Relaxed structures from a DFT study of Cu at the (11-22)[1-100] symmetric tilt grain boundary in hcp Ru

They can include metastable forms and reference structures, such as a clean host or a free molecule. Learned potentials proposed many of the starting structures, and made any amorphous part.

A slab (CuRu175, net moment 0.9 μB), relaxed in r2SCAN with the first 24 atoms held:
176
Lattice="9.3673 5.0477 0 0 10.0955 0 0 0 36.82" pbc="T T F"
Ru 3.11 3.058 16.586
Ru 3.917 5.582 16.586
Ru 8.601 5.582 16.586
Ru 3.11 8.106 16.586
Ru 7.793 8.106 16.586
Ru 3.917 10.629 16.586
Ru 8.601 10.63 16.586
Ru 7.793 13.153 16.586
Ru 0.765 2.327 17.836
Ru 1.579 4.851 17.836
Ru 6.262 4.851 17.836
Ru 0.765 7.375 17.836
Ru 5.448 7.375 17.836
Ru 1.579 9.899 17.836
Ru 6.262 9.899 17.836
Ru 5.448 12.423 17.836
Ru 3.112 3.066 19.086
Ru 3.915 5.59 19.086
Ru 8.599 5.59 19.086
Ru 3.112 8.114 19.086
Ru 7.795 8.114 19.086
Ru 3.915 10.637 19.086
Ru 8.599 10.637 19.086
Ru 7.795 13.161 19.086
Ru 1.55 1.969 6.512
Cu 0.773 4.477 6.498
Ru 5.489 4.514 6.498
Ru 1.551 7.032 6.511
Ru 6.221 7.035 6.49
Ru 0.788 9.546 6.514
Ru 5.477 9.564 6.495
Ru 6.226 12.083 6.493
Ru 3.161 3.803 7.46
Ru 3.888 6.342 7.484
Ru 8.562 6.332 7.469
Ru 7.798 8.843 7.505
Ru 3.142 8.85 7.471
Ru 3.878 11.375 7.467
Ru 8.587 11.374 7.47
Ru 7.828 13.9 7.473
Ru 5.433 3.06 8.639
Ru 6.264 5.582 8.645
Ru 5.461 8.111 8.637
Ru 1.575 10.622 8.647
Ru 6.257 10.644 8.643
Ru 0.759 3.043 8.657
Ru 1.583 5.614 8.665
Ru 0.766 8.098 8.65
Ru 3.128 2.364 9.755
Ru 3.897 4.883 9.759
Ru 8.576 4.876 9.762
Ru 3.132 7.405 9.77
Ru 7.814 7.41 9.761
Ru 3.897 9.921 9.763
Ru 8.59 9.929 9.759
Ru 7.807 12.452 9.763
Ru 0.782 1.617 10.917
Ru 1.564 4.137 10.928
Ru 6.247 4.13 10.928
Ru 0.779 6.656 10.935
Ru 5.462 6.654 10.932
Ru 1.563 9.183 10.935
Ru 6.249 9.178 10.932
Ru 5.463 11.701 10.932
Ru 7.807 10.998 12.048
Ru 8.59 13.515 12.047
Ru 3.904 3.426 12.052
Ru 3.124 5.951 12.052
Ru 7.805 5.951 12.057
Ru 3.907 8.476 12.053
Ru 8.588 8.476 12.055
Ru 3.12 11.001 12.053
Ru 1.561 2.687 13.21
Ru 0.783 5.204 13.21
Ru 5.467 5.208 13.209
Ru 1.561 7.731 13.213
Ru 6.243 7.732 13.212
Ru 0.78 10.258 13.212
Ru 5.465 10.255 13.209
Ru 6.246 12.78 13.212
Ru 3.119 4.49 14.332
Ru 7.805 4.491 14.329
Ru 3.909 7.013 14.333
Ru 8.593 7.012 14.331
Ru 3.12 9.54 14.331
Ru 7.801 9.538 14.332
Ru 3.91 12.061 14.332
Ru 8.594 12.06 14.332
Ru 1.579 1.246 15.512
Ru 0.765 3.767 15.511
Ru 5.447 3.767 15.512
Ru 1.58 6.295 15.514
Ru 6.264 6.292 15.513
Ru 0.764 8.816 15.512
Ru 5.449 8.815 15.512
Ru 6.263 11.341 15.513
Ru 1.581 1.254 20.162
Ru 0.763 3.777 20.164
Ru 5.446 3.777 20.164
Ru 1.581 6.301 20.163
Ru 6.264 6.301 20.162
Ru 0.763 8.825 20.164
Ru 5.446 8.825 20.164
Ru 6.264 11.349 20.163
Ru 3.121 4.497 21.344
Ru 7.805 4.498 21.344
Ru 3.908 7.021 21.343
Ru 8.592 7.021 21.342
Ru 3.121 9.545 21.344
Ru 7.805 9.545 21.344
Ru 3.908 12.069 21.343
Ru 8.592 12.069 21.343
Ru 1.563 2.692 22.461
Ru 0.783 5.217 22.462
Ru 5.466 5.217 22.462
Ru 1.563 7.74 22.461
Ru 6.247 7.74 22.461
Ru 0.782 10.265 22.462
Ru 5.466 10.265 22.462
Ru 6.247 12.788 22.461
Ru 3.906 3.427 23.619
Ru 3.122 5.951 23.62
Ru 7.806 5.951 23.62
Ru 3.906 8.475 23.618
Ru 8.59 8.475 23.619
Ru 3.122 10.999 23.62
Ru 7.806 10.999 23.62
Ru 8.59 13.523 23.618
Ru 0.784 1.631 24.754
Ru 1.56 4.155 24.753
Ru 6.243 4.155 24.753
Ru 0.784 6.679 24.754
Ru 5.467 6.679 24.754
Ru 1.56 9.202 24.753
Ru 6.243 9.202 24.753
Ru 5.467 11.727 24.754
Ru 3.12 2.345 25.89
Ru 3.908 4.868 25.89
Ru 8.592 4.868 25.89
Ru 3.12 7.392 25.89
Ru 7.804 7.392 25.89
Ru 3.908 9.916 25.89
Ru 8.592 9.916 25.89
Ru 7.804 12.44 25.89
Ru 0.791 3.091 27.05
Ru 5.474 3.091 27.05
Ru 1.554 5.615 27.052
Ru 6.238 5.615 27.052
Ru 0.791 8.139 27.05
Ru 5.474 8.139 27.05
Ru 1.554 10.663 27.052
Ru 6.238 10.663 27.052
Ru 3.105 3.794 28.171
Ru 3.923 6.318 28.172
Ru 8.606 6.318 28.172
Ru 3.105 8.841 28.171
Ru 7.789 8.841 28.171
Ru 3.923 11.366 28.172
Ru 8.606 11.366 28.172
Ru 7.789 13.889 28.171
Ru 1.546 2.013 29.343
Ru 0.8 4.538 29.341
Ru 5.484 4.538 29.341
Ru 1.546 7.061 29.343
Ru 6.229 7.061 29.343
Ru 0.8 9.586 29.342
Ru 5.484 9.586 29.341
Ru 6.229 12.109 29.343
Ru 3.881 2.729 30.319
Ru 3.148 5.249 30.32
Ru 7.831 5.248 30.32
Ru 3.881 7.777 30.319
Ru 8.565 7.777 30.319
Ru 3.148 10.296 30.32
Ru 7.831 10.296 30.32
Ru 8.565 12.824 30.319

A slab (CuRu175, net moment 0.9 μB), relaxed in r2SCAN with the first 24 atoms held:
176
Lattice="9.3673 5.0477 0 0 10.0955 0 0 0 36.82" pbc="T T F"
Ru 3.11 3.058 16.586
Ru 3.917 5.582 16.586
Ru 8.601 5.582 16.586
Ru 3.11 8.106 16.586
Ru 7.793 8.106 16.586
Ru 3.917 10.629 16.586
Ru 8.601 10.63 16.586
Ru 7.793 13.153 16.586
Ru 0.765 2.327 17.836
Ru 1.579 4.851 17.836
Ru 6.262 4.851 17.836
Ru 0.765 7.375 17.836
Ru 5.448 7.375 17.836
Ru 1.579 9.899 17.836
Ru 6.262 9.899 17.836
Ru 5.448 12.423 17.836
Ru 3.112 3.066 19.086
Ru 3.915 5.59 19.086
Ru 8.599 5.59 19.086
Ru 3.112 8.114 19.086
Ru 7.795 8.114 19.086
Ru 3.915 10.637 19.086
Ru 8.599 10.637 19.086
Ru 7.795 13.161 19.086
Ru 1.539 1.993 6.498
Ru 0.804 4.513 6.497
Ru 5.488 4.513 6.497
Ru 1.539 7.041 6.498
Ru 6.223 7.041 6.498
Ru 0.804 9.56 6.497
Ru 5.488 9.56 6.497
Ru 6.223 12.088 6.498
Ru 3.141 3.807 7.473
Ru 3.887 6.331 7.472
Ru 8.571 6.331 7.472
Ru 3.141 8.855 7.473
Ru 7.825 8.855 7.473
Ru 3.887 11.379 7.472
Ru 8.571 11.379 7.472
Ru 7.825 13.902 7.473
Ru 0.764 3.06 8.645
Ru 5.447 3.061 8.645
Ru 1.58 5.585 8.644
Ru 6.264 5.585 8.644
Ru 0.764 8.108 8.645
Ru 5.447 8.108 8.645
Ru 1.58 10.633 8.644
Ru 6.264 10.633 8.644
Ru 3.132 2.359 9.763
Ru 3.895 4.882 9.761
Ru 8.579 4.882 9.761
Ru 3.132 7.406 9.763
Ru 7.815 7.407 9.763
Ru 3.895 9.93 9.761
Ru 8.579 9.93 9.761
Ru 7.815 12.454 9.763
Ru 0.779 1.607 10.931
Ru 1.565 4.131 10.931
Ru 6.249 4.131 10.931
Ru 0.779 6.655 10.931
Ru 5.463 6.655 10.931
Ru 1.565 9.178 10.931
Ru 6.249 9.178 10.931
Ru 5.463 11.703 10.931
Ru 3.905 3.428 12.053
Ru 3.122 5.951 12.052
Ru 7.806 5.951 12.052
Ru 3.905 8.475 12.053
Ru 8.589 8.475 12.053
Ru 3.122 10.999 12.052
Ru 7.805 10.999 12.052
Ru 8.589 13.523 12.053
Ru 1.561 2.684 13.21
Ru 0.783 5.208 13.21
Ru 5.466 5.208 13.21
Ru 1.561 7.731 13.21
Ru 6.245 7.731 13.21
Ru 0.783 10.256 13.21
Ru 5.466 10.256 13.21
Ru 6.245 12.779 13.21
Ru 3.119 4.49 14.332
Ru 7.803 4.49 14.332
Ru 3.91 7.013 14.333
Ru 8.593 7.012 14.333
Ru 3.119 9.538 14.332
Ru 7.803 9.537 14.332
Ru 3.91 12.06 14.333
Ru 8.594 12.06 14.333
Ru 1.58 1.245 15.513
Ru 0.765 3.768 15.511
Ru 5.448 3.768 15.511
Ru 1.579 6.293 15.513
Ru 6.263 6.293 15.513
Ru 0.765 8.816 15.512
Ru 5.449 8.816 15.511
Ru 6.263 11.34 15.513
Ru 1.581 1.254 20.161
Ru 0.763 3.778 20.163
Ru 5.447 3.778 20.164
Ru 1.582 6.301 20.162
Ru 6.265 6.301 20.162
Ru 0.763 8.824 20.165
Ru 5.447 8.825 20.163
Ru 6.264 11.349 20.162
Ru 3.121 4.499 21.345
Ru 7.804 4.498 21.343
Ru 3.908 7.022 21.343
Ru 8.592 7.021 21.342
Ru 3.12 9.545 21.344
Ru 7.804 9.545 21.345
Ru 3.908 12.069 21.342
Ru 8.591 12.07 21.344
Ru 1.563 2.69 22.463
Ru 0.782 5.219 22.461
Ru 5.465 5.217 22.462
Ru 1.563 7.742 22.46
Ru 6.245 7.74 22.462
Ru 0.784 10.266 22.461
Ru 5.467 10.266 22.461
Ru 6.249 12.788 22.461
Ru 3.908 3.425 23.621
Ru 3.122 5.946 23.622
Ru 7.805 5.95 23.618
Ru 3.906 8.475 23.614
Ru 8.589 8.475 23.619
Ru 3.123 11.002 23.617
Ru 7.806 11 23.619
Ru 8.59 13.525 23.616
Ru 0.78 1.633 24.749
Ru 1.56 4.154 24.751
Ru 6.245 4.154 24.756
Ru 0.785 6.684 24.758
Ru 5.468 6.678 24.76
Ru 1.561 9.206 24.767
Ru 6.246 9.202 24.755
Ru 5.469 11.727 24.755
Ru 3.117 2.341 25.889
Ru 3.909 4.866 25.888
Ru 8.59 4.866 25.886
Ru 3.122 7.386 25.889
Ru 7.809 7.392 25.889
Ru 3.911 9.914 25.879
Ru 8.591 9.916 25.887
Ru 7.801 12.432 25.894
Ru 0.8 3.108 27.037
Ru 1.56 10.652 27.034
Ru 5.476 3.096 27.058
Ru 1.557 5.607 27.059
Ru 6.257 5.617 27.061
Ru 0.784 8.135 27.051
Ru 5.474 8.138 27.052
Ru 6.225 10.666 27.062
Ru 3.101 3.797 28.176
Ru 3.924 6.31 28.163
Ru 8.621 6.311 28.172
Ru 3.115 8.825 28.152
Ru 7.792 8.838 28.155
Ru 3.895 11.361 28.16
Ru 8.601 11.358 28.179
Ru 7.796 13.888 28.168
Ru 0.807 4.549 29.339
Ru 1.543 7.071 29.344
Ru 5.478 9.598 29.346
Cu 1.527 2.027 29.361
Ru 5.493 4.546 29.358
Ru 6.231 7.071 29.359
Ru 0.85 9.598 29.388
Ru 6.223 12.118 29.354
Ru 3.903 2.693 30.296
Ru 3.151 5.263 30.303
Ru 7.826 5.26 30.313
Ru 3.899 7.781 30.31
Ru 8.55 7.795 30.312
Ru 3.08 10.252 30.308
Ru 7.8 10.287 30.319
Ru 8.573 12.823 30.315
